Relaxed structures from a DFT study of a free-standing (110) film of 5 cation layers cut from polar orthorhombic (Pmn21) HfO2; indexed on a 3.4 × 5.1 × 3.8 Å cell, with 4 H2O taken up on each face per 47 Å² cell

They can include metastable forms, forms that only their symmetry keeps from distorting, and reference structures, such as a clean host or a free molecule. Many lattices were held, and may come from another functional. Learned potentials proposed many of the starting structures, and made any amorphous part.

A film (16 H, 20 Hf and 48 O atoms), relaxed in r2SCAN+rVV10:
84
Lattice="7.2299 0 0 3.2622 6.4521 0 0 0 30.5" pbc="T T F"
H 2.188 1.496 6.996
H 7.434 4.723 6.996
H 5.77 2.341 7.109
H 3.786 5.567 7.109
O 6.137 1.477 7.336
H 7.143 1.551 7.267
O 4.153 4.703 7.336
H 5.159 4.777 7.267
O 1.441 1.625 7.587
O 6.687 4.851 7.587
H 3.705 0.018 8.012
H 1.721 3.244 8.012
O 3.747 0.824 8.581
O 8.993 4.05 8.581
O 5.253 3.205 9.229
O 3.269 6.431 9.229
Hf 1.821 1.027 9.615
Hf 5.598 1.137 9.559
Hf 7.067 4.253 9.615
Hf 3.614 4.363 9.559
O 7.47 2.313 10.13
O 5.486 5.539 10.13
O 3.03 2.492 10.45
O 8.276 5.718 10.45
O 5.373 1.644 11.529
O 3.389 4.871 11.529
O 1.596 0.91 11.862
O 6.842 4.136 11.862
Hf 3.469 2.049 12.425
Hf 7.189 2.094 12.393
Hf 5.205 5.321 12.393
Hf 8.715 5.275 12.425
O 3.785 0.041 12.964
O 1.801 3.267 12.964
O 6.665 0.239 13.315
O 4.681 3.465 13.315
O 6.966 2.653 14.354
O 4.982 5.879 14.354
O 3.202 1.897 14.688
O 8.449 5.123 14.688
Hf 1.564 3.082 15.213
Hf 6.81 6.308 15.213
Hf 5.074 3.017 15.287
Hf 10.32 6.243 15.287
O 5.391 1.02 15.811
O 3.408 4.246 15.811
O 1.035 1.229 16.146
O 6.281 4.455 16.146
O 3.325 0.408 17.184
O 8.571 3.634 17.184
O 4.802 2.888 17.536
O 10.048 6.114 17.536
Hf 1.433 0.777 18.107
Hf 5.135 0.851 18.075
Hf 6.679 4.003 18.107
Hf 3.152 4.077 18.075
O 6.997 2.008 18.638
O 5.014 5.234 18.638
O 2.654 2.196 18.971
O 7.9 5.422 18.971
O 4.938 1.442 20.05
O 2.955 4.668 20.049
O 1.111 0.625 20.37
O 6.357 3.851 20.37
Hf 3.005 1.765 20.94
Hf 6.791 1.861 20.885
Hf 8.251 4.991 20.94
Hf 4.808 5.087 20.885
O 8.545 3.006 21.27
O 6.561 6.232 21.27
O 6.104 0.05 21.918
O 4.12 3.276 21.918
H 4.858 2.95 22.488
H 10.104 6.176 22.488
O 6.429 2.469 22.913
O 4.445 5.694 22.913
H 1.938 0.573 23.233
O 2.458 1.437 23.164
H 7.184 3.799 23.233
O 7.704 4.663 23.164
H 1.852 2.155 23.39
H 7.098 5.381 23.39
H 6.206 1.744 23.504
H 4.223 4.97 23.504

A film (16 H, 20 Hf and 48 O atoms), relaxed in r2SCAN+rVV10:
84
Lattice="7.2299 0 0 3.2622 6.4521 0 0 0 30.7" pbc="T T F"
H 2.059 1.426 7.011
H 7.292 4.76 7.14
H 3.813 5.57 7.329
H 6.055 2.589 7.447
H 7.117 1.491 7.487
O 6.125 1.615 7.548
O 4.12 4.68 7.539
H 5.14 4.652 7.453
O 6.601 4.363 7.675
H 3.876 0.926 7.837
O 1.483 1.614 7.753
H 1.708 3.336 8.146
O 3.799 0.634 8.749
O 8.98 4.097 8.764
O 3.266 6.439 9.4
O 5.217 3.204 9.478
Hf 1.811 1.021 9.777
Hf 5.609 1.143 9.767
Hf 7.05 4.281 9.753
Hf 3.596 4.368 9.756
O 7.467 2.328 10.29
O 5.477 5.551 10.318
O 3.02 2.464 10.614
O 8.264 5.729 10.649
O 5.37 1.642 11.728
O 3.375 4.863 11.717
O 1.58 0.909 12.038
O 6.832 4.138 12.048
Hf 3.456 2.047 12.607
Hf 7.185 2.103 12.579
Hf 5.198 5.319 12.577
Hf 8.699 5.275 12.614
O 1.793 3.264 13.147
O 3.771 0.044 13.151
O 6.657 0.237 13.501
O 4.667 3.464 13.499
O 6.956 2.653 14.539
O 4.973 5.876 14.539
O 3.191 1.896 14.872
O 8.436 5.122 14.874
Hf 8.784 3.081 15.401
Hf 6.798 6.308 15.4
Hf 5.063 3.017 15.47
Hf 10.309 6.243 15.469
O 5.381 1.02 15.996
O 3.396 4.245 15.996
O 1.026 1.227 16.33
O 6.27 4.454 16.332
O 3.314 0.408 17.37
O 8.56 3.633 17.37
O 4.791 2.888 17.721
O 10.037 6.114 17.722
Hf 1.422 0.777 18.292
Hf 5.125 0.851 18.26
Hf 6.668 4.003 18.292
Hf 3.141 4.077 18.26
O 6.987 2.008 18.823
O 5.003 5.234 18.824
O 2.643 2.196 19.156
O 7.889 5.421 19.155
O 4.928 1.443 20.235
O 2.944 4.669 20.235
O 1.101 0.626 20.555
O 6.347 3.852 20.555
Hf 2.994 1.766 21.125
Hf 6.781 1.861 21.07
Hf 8.241 4.992 21.125
Hf 4.797 5.087 21.07
O 8.535 3.007 21.455
O 6.551 6.233 21.455
O 6.093 0.051 22.103
O 4.109 3.277 22.103
H 4.847 2.951 22.673
H 10.093 6.177 22.673
O 6.419 2.47 23.098
O 4.435 5.696 23.098
O 2.446 1.439 23.347
O 7.693 4.665 23.347
H 1.927 0.575 23.417
H 7.173 3.801 23.417
H 1.84 2.157 23.572
H 7.087 5.383 23.573
H 6.197 1.746 23.689
H 4.213 4.972 23.689

A film (16 H, 20 Hf and 48 O atoms), relaxed in r2SCAN+rVV10:
84
Lattice="7.2299 0 0 3.2622 6.4521 0 0 0 30.6" pbc="T T F"
H 1.889 1.807 7.013
H 7.135 5.033 7.013
H 6.075 2.554 7.314
H 4.092 5.78 7.314
H 7.12 1.4 7.386
H 5.136 4.626 7.386
O 6.123 1.589 7.454
O 4.139 4.816 7.454
O 1.406 1.186 7.564
O 6.652 4.412 7.564
H 3.802 0.93 7.72
H 9.048 4.156 7.72
O 3.794 0.701 8.653
O 9.04 3.927 8.653
O 5.231 3.224 9.352
O 10.477 6.45 9.352
Hf 1.804 1.058 9.647
Hf 7.05 4.284 9.647
Hf 5.602 1.162 9.667
Hf 3.618 4.388 9.667
O 7.464 2.347 10.203
O 5.48 5.573 10.203
O 3.019 2.488 10.527
O 8.265 5.714 10.527
O 5.362 1.646 11.625
O 3.379 4.873 11.625
O 1.578 0.924 11.942
O 6.825 4.15 11.942
Hf 3.449 2.059 12.51
Hf 7.182 2.112 12.478
Hf 5.198 5.338 12.478
Hf 8.696 5.285 12.51
O 3.771 0.053 13.048
O 1.787 3.279 13.048
O 6.65 0.248 13.399
O 4.667 3.474 13.399
O 6.954 2.662 14.438
O 4.97 5.888 14.438
O 3.186 1.907 14.772
O 8.432 5.133 14.772
Hf 8.78 3.092 15.3
Hf 6.796 6.318 15.3
Hf 5.059 3.028 15.367
Hf 10.305 6.254 15.367
O 5.376 1.03 15.894
O 3.393 4.256 15.894
O 1.021 1.238 16.229
O 6.267 4.464 16.229
O 3.31 0.418 17.269
O 8.556 3.644 17.269
O 4.787 2.898 17.619
O 10.033 6.124 17.619
Hf 1.418 0.787 18.19
Hf 5.121 0.861 18.158
Hf 6.664 4.013 18.19
Hf 3.138 4.087 18.158
O 6.983 2.018 18.722
O 4.999 5.244 18.722
O 2.639 2.206 19.053
O 7.885 5.432 19.053
O 4.924 1.452 20.132
O 2.94 4.678 20.132
O 1.097 0.635 20.453
O 6.343 3.861 20.453
Hf 2.99 1.775 21.022
Hf 6.777 1.871 20.968
Hf 8.236 5.001 21.022
Hf 4.793 5.097 20.968
O 8.53 3.017 21.352
O 6.547 6.243 21.352
O 6.089 0.061 22
O 4.105 3.287 22
H 4.842 2.96 22.57
H 10.088 6.186 22.57
O 6.414 2.479 22.996
O 4.43 5.706 22.996
O 2.443 1.447 23.245
O 7.689 4.674 23.245
H 1.923 0.583 23.314
H 7.169 3.81 23.314
H 1.838 2.165 23.472
H 7.084 5.392 23.471
H 6.192 1.755 23.587
H 4.208 4.981 23.587
